Trigonal MgTaN2 from first principles

MgTaN2 was built from CaTaN2 (R-3m; itself a constructed crystal) by replacing Ca by Mg.

The geometry is from PBEsol (our DFT code, 420 eV cutoff) under symmetry constraints.

Computing times, on virtual CPUs of a shared AMD EPYC server
Method | k-points | One run
PBEsol (our DFT code) | 14×14×14 | 25 s on 1 CPU
r2SCAN (our DFT code) | 14×14×14 | 55 s on 1 CPU
HSE06 (our DFT code) | 11×11×11 | 44 s on 4 CPUs
HSEsol+SOC (our DFT code) | 11×11×11 | 2.7 min on 12 CPUs
RPA@r2SCAN (VASP) | n/a | not given
One run is the wall time to compute the 4-atom cell from scratch, at fixed geometry with those k-points, plus any analysis of its bands, orbitals and charges, which differs between methods. The RPA's time for a cell covers about twenty starts of its program, on the primitive cell and several k-meshes, which count as one run.

The plasma energy is the unscreened one, from the bands' slopes on the Fermi surface, which was sampled on a fine grid of its own, and not on the k-mesh. It is not the plasmon's energy, which is shifted by transitions between bands. Among metals that have been measured, Drude fits to optical data mostly come within 10% of such values for simple and noble metals. They are up to about 40% lower for transition metals and their compounds, and lower still for strongly correlated ones. The mean over directions is a root mean square, and can be far from the value in any one direction: here the values in the basal plane and along c differ by a factor of up to 2.2. Spin-orbit coupling can matter with Ta: in tests on metals with 5d elements, it lowered the plasma energy by 5% typically and 17% at most. The product ρλ of resistivity and mean free path follows from the Fermi surface alone, which was sampled on a fine grid of its own, and not on the k-mesh. It assumes one mean free path λ for all electrons, and gives neither ρ nor λ by itself. The smaller it is, the less resistivity a thin film's or wire's surfaces add. As a guide to real films it is rough: among metals that have been measured, fits to resistivity against thickness match it for some, and are larger for most, at times tenfold. The mean over directions is a harmonic one, and can be far from the value in any one direction: here the values in the basal plane and along c differ by a factor of up to 4.6. Spin-orbit coupling can matter with Ta: in tests on W and Pt, it raised ρλ by 10 to 25%.

The crystal is trigonal (R-3m). Its primitive cell in POSCAR format:
MgTaN2
1.0
-1.5163 2.6263 0
1.5163 2.6263 0
-1.5163 -0.8754 -5.1626
N Mg Ta
2 1 1
Direct
0.2478 0.5044 0.2566
0.7522 0.4956 0.7434
0 0 0
0.5 0 0.5

Method | Formation energy (eV/atom) | Volume per atom (Å³) | Drude plasma energy (mean over directions), in eV | Resistivity times mean free path, ρλ (mean over directions), in 10⁻¹⁶ Ω m²
PBEsol | −1.212 | 10.28 | 5.62 | 11.0

It has no band gap in PBEsol, and the states at the Fermi level are mainly Ta d. It has none in HSE06 or HSEsol+SOC either.

At 0 K, the machine-learned potential PET-MAD-S 1.6 finds no imaginary vibration in a supercell of 32 atoms. The RPA's numerical error is about 5 meV per atom in a crystal with a clear gap and 15 in one without, or at times three times that, so it doesn't resolve smaller differences. In RPA@r2SCAN (VASP), at the PBEsol geometry and so with some strain energy, this crystal's formation energy from the elements is −1.178 eV/atom.